Relaxed structures from a DFT study of Ti(NH2) adsorbed on N/Ti-terminated TiN(100)

They can include metastable forms and reference structures, such as a clean host or a free molecule. Learned potentials proposed many of the starting structures, and made any amorphous part.

A slab (H2N49Ti49, net moment 0.9 μB), relaxed in rev-vdW-DF2 with the first 48 atoms held:
100
Lattice="10.7848 0 0 -4.148 9.9552 0 0 0 25" pbc="T T F"
N 0.01 0 6
Ti 2.084 0.415 6
N 4.158 0.83 6
Ti 6.232 1.244 6
N 8.306 1.659 6
Ti -0.405 2.074 6
N 1.669 2.489 6
Ti 3.743 2.904 6
N 5.817 3.318 6
Ti 7.891 3.733 6
N -0.82 4.148 6
Ti 1.254 4.563 6
N 3.328 4.978 6
Ti 5.402 5.392 6
N 7.476 5.807 6
Ti -1.234 6.222 6
N 0.84 6.637 6
Ti 2.914 7.052 6
N 4.988 7.466 6
Ti 7.062 7.881 6
N -1.649 8.296 6
Ti 0.425 8.711 6
N 2.499 9.126 6
Ti 4.573 9.54 6
Ti 0.01 0 8.115
N 2.084 0.415 8.115
Ti 4.158 0.83 8.115
N 6.232 1.244 8.115
Ti 8.306 1.659 8.115
N -0.405 2.074 8.115
Ti 1.669 2.489 8.115
N 3.743 2.904 8.115
Ti 5.817 3.318 8.115
N 7.891 3.733 8.115
Ti -0.82 4.148 8.115
N 1.254 4.563 8.115
Ti 3.328 4.978 8.115
N 5.402 5.392 8.115
Ti 7.476 5.807 8.115
N -1.234 6.222 8.115
Ti 0.84 6.637 8.115
N 2.914 7.052 8.115
Ti 4.988 7.466 8.115
N 7.062 7.881 8.115
Ti -1.649 8.296 8.115
N 0.425 8.711 8.115
Ti 2.499 9.126 8.115
N 4.573 9.54 8.115
N 0.013 0.001 10.242
Ti 2.103 0.436 10.233
N 4.159 0.831 10.246
Ti 6.204 1.256 10.237
N 8.304 1.658 10.243
Ti -0.394 2.08 10.22
Ti 7.883 3.731 10.22
N -0.82 4.149 10.239
Ti 1.27 4.545 10.226
N 3.328 4.974 10.248
Ti 5.396 5.38 10.225
N 7.477 5.809 10.238
Ti -1.233 6.216 10.208
N 0.838 6.639 10.239
Ti 2.916 7.045 10.213
N 4.988 7.468 10.237
Ti 7.059 7.882 10.209
N -1.65 8.297 10.239
Ti 0.423 8.738 10.226
N 2.499 9.129 10.24
Ti 4.569 9.543 10.211
N 1.672 2.489 10.255
Ti 3.744 2.894 10.322
N 5.816 3.318 10.254
Ti 8.316 1.648 12.233
Ti -0.826 4.165 12.232
Ti 7.477 5.825 12.23
Ti 0.821 6.643 12.226
Ti 5.003 7.476 12.229
Ti -1.664 8.284 12.224
Ti 2.519 9.118 12.226
Ti 6.642 9.94 12.231
Ti 1.591 2.478 12.309
Ti 5.894 3.342 12.308
Ti 3.309 5.072 12.28
N 2.064 0.39 12.37
Ti 4.175 0.746 12.359
N 6.259 1.233 12.37
N -0.413 2.073 12.395
N 3.742 2.916 12.374
N 7.899 3.74 12.395
N 1.231 4.583 12.369
N 5.417 5.421 12.37
N -1.237 6.224 12.38
N 2.914 7.064 12.388
N 7.062 7.882 12.383
N 0.428 8.684 12.374
N 4.576 9.542 12.382
Ti 3.76 2.859 14.243
N 4.143 0.92 14.601
H 3.416 0.316 14.999
H 5.05 0.645 14.992

A slab (H2N49Ti49, net moment 1.4 μB), relaxed in rev-vdW-DF2 with the first 48 atoms held:
100
Lattice="10.7848 0 0 -4.148 9.9552 0 0 0 25" pbc="T T F"
N 0.01 0 6
Ti 2.084 0.415 6
N 4.158 0.83 6
Ti 6.232 1.244 6
N 8.306 1.659 6
Ti -0.405 2.074 6
N 1.669 2.489 6
Ti 3.743 2.904 6
N 5.817 3.318 6
Ti 7.891 3.733 6
N -0.82 4.148 6
Ti 1.254 4.563 6
N 3.328 4.978 6
Ti 5.402 5.392 6
N 7.476 5.807 6
Ti -1.234 6.222 6
N 0.84 6.637 6
Ti 2.914 7.052 6
N 4.988 7.466 6
Ti 7.062 7.881 6
N -1.649 8.296 6
Ti 0.425 8.711 6
N 2.499 9.126 6
Ti 4.573 9.54 6
Ti 0.01 0 8.115
N 2.084 0.415 8.115
Ti 4.158 0.83 8.115
N 6.232 1.244 8.115
Ti 8.306 1.659 8.115
N -0.405 2.074 8.115
Ti 1.669 2.489 8.115
N 3.743 2.904 8.115
Ti 5.817 3.318 8.115
N 7.891 3.733 8.115
Ti -0.82 4.148 8.115
N 1.254 4.563 8.115
Ti 3.328 4.978 8.115
N 5.402 5.392 8.115
Ti 7.476 5.807 8.115
N -1.234 6.222 8.115
Ti 0.84 6.637 8.115
N 2.914 7.052 8.115
Ti 4.988 7.466 8.115
N 7.062 7.881 8.115
Ti -1.649 8.296 8.115
N 0.425 8.711 8.115
Ti 2.499 9.126 8.115
N 4.573 9.54 8.115
Ti 2.072 0.425 10.229
N 4.158 0.828 10.242
Ti 6.238 1.246 10.218
Ti 3.737 2.9 10.218
N 5.818 3.32 10.242
Ti 7.906 3.724 10.229
Ti 1.246 4.55 10.226
N 3.328 4.978 10.239
Ti 5.404 5.392 10.214
N 7.475 5.805 10.241
Ti -1.234 6.214 10.22
N 0.84 6.637 10.239
Ti 2.914 7.052 10.211
N 4.987 7.466 10.239
Ti 7.061 7.885 10.216
N -1.648 8.297 10.242
Ti 0.424 8.713 10.214
N 2.498 9.125 10.239
Ti 4.579 9.551 10.225
N 0.011 0 10.25
N 8.307 1.661 10.252
Ti -0.404 2.074 10.31
N 1.668 2.487 10.251
N -0.82 4.146 10.251
Ti 4.165 0.817 12.235
Ti 5.811 3.331 12.234
Ti 3.329 4.992 12.232
Ti 7.462 5.809 12.233
Ti 0.852 6.643 12.232
Ti 4.975 7.46 12.232
Ti -1.635 8.294 12.233
Ti 2.498 9.112 12.233
Ti 8.235 1.645 12.288
Ti 1.741 2.503 12.289
Ti -0.836 4.222 12.287
Ti 6.66 9.884 12.281
N 2.104 0.401 12.372
N 6.226 1.242 12.391
N -0.405 2.072 12.378
N 3.75 2.907 12.39
N 7.87 3.747 12.374
N 1.268 4.585 12.374
N 5.401 5.393 12.381
N -1.235 6.23 12.392
N 2.914 7.052 12.384
N 7.061 7.876 12.39
N 0.426 8.71 12.381
N 4.559 9.52 12.37
Ti -0.383 2.017 14.321
N -0.146 1.055 15.986
H 0.098 0.089 16.202
H -0.266 1.54 16.884

A slab (H2N49Ti49, net moment 1 μB), relaxed in rev-vdW-DF2 with the first 48 atoms held:
100
Lattice="10.7848 0 0 -4.148 9.9552 0 0 0 25" pbc="T T F"
N 0.01 0 6
Ti 2.084 0.415 6
N 4.158 0.83 6
Ti 6.232 1.244 6
N 8.306 1.659 6
Ti -0.405 2.074 6
N 1.669 2.489 6
Ti 3.743 2.904 6
N 5.817 3.318 6
Ti 7.891 3.733 6
N -0.82 4.148 6
Ti 1.254 4.563 6
N 3.328 4.978 6
Ti 5.402 5.392 6
N 7.476 5.807 6
Ti -1.234 6.222 6
N 0.84 6.637 6
Ti 2.914 7.052 6
N 4.988 7.466 6
Ti 7.062 7.881 6
N -1.649 8.296 6
Ti 0.425 8.711 6
N 2.499 9.126 6
Ti 4.573 9.54 6
Ti 0.01 0 8.115
N 2.084 0.415 8.115
Ti 4.158 0.83 8.115
N 6.232 1.244 8.115
Ti 8.306 1.659 8.115
N -0.405 2.074 8.115
Ti 1.669 2.489 8.115
N 3.743 2.904 8.115
Ti 5.817 3.318 8.115
N 7.891 3.733 8.115
Ti -0.82 4.148 8.115
N 1.254 4.563 8.115
Ti 3.328 4.978 8.115
N 5.402 5.392 8.115
Ti 7.476 5.807 8.115
N -1.234 6.222 8.115
Ti 0.84 6.637 8.115
N 2.914 7.052 8.115
Ti 4.988 7.466 8.115
N 7.062 7.881 8.115
Ti -1.649 8.296 8.115
N 0.425 8.711 8.115
Ti 2.499 9.126 8.115
N 4.573 9.54 8.115
N 0.013 0.001 10.241
Ti 2.104 0.433 10.231
N 4.16 0.831 10.248
Ti 6.205 1.258 10.239
N 8.305 1.657 10.243
Ti -0.394 2.079 10.219
N 5.818 3.317 10.244
Ti 7.882 3.73 10.219
N -0.82 4.149 10.238
Ti 1.268 4.549 10.221
N 3.327 4.973 10.248
Ti 5.394 5.375 10.231
N 7.476 5.808 10.239
Ti -1.235 6.218 10.209
N 0.837 6.641 10.238
Ti 2.915 7.043 10.213
N 4.988 7.466 10.239
Ti 7.058 7.881 10.21
N -1.65 8.297 10.239
Ti 0.423 8.738 10.225
N 2.499 9.129 10.24
Ti 4.569 9.541 10.211
N 1.673 2.49 10.259
Ti 3.75 2.895 10.32
Ti 8.325 1.645 12.233
Ti -0.824 4.165 12.23
Ti 7.481 5.827 12.232
Ti 0.818 6.647 12.225
Ti 5.001 7.471 12.232
Ti -1.665 8.284 12.225
Ti 2.518 9.12 12.227
Ti -4.141 9.94 12.23
Ti 1.595 2.484 12.296
Ti 5.918 3.34 12.305
Ti 3.287 5.065 12.28
N 2.066 0.398 12.372
Ti 4.166 0.744 12.359
N 6.262 1.229 12.372
N -0.406 2.074 12.393
N 3.755 2.918 12.381
N 7.911 3.74 12.395
N 1.232 4.58 12.364
N 5.414 5.415 12.384
N -1.237 6.226 12.38
N 2.911 7.063 12.388
N 7.061 7.882 12.384
N 0.427 8.687 12.377
N 4.577 9.54 12.382
Ti 3.95 2.907 14.245
N 4.089 0.938 14.601
H 3.338 0.361 14.994
H 4.983 0.618 14.995
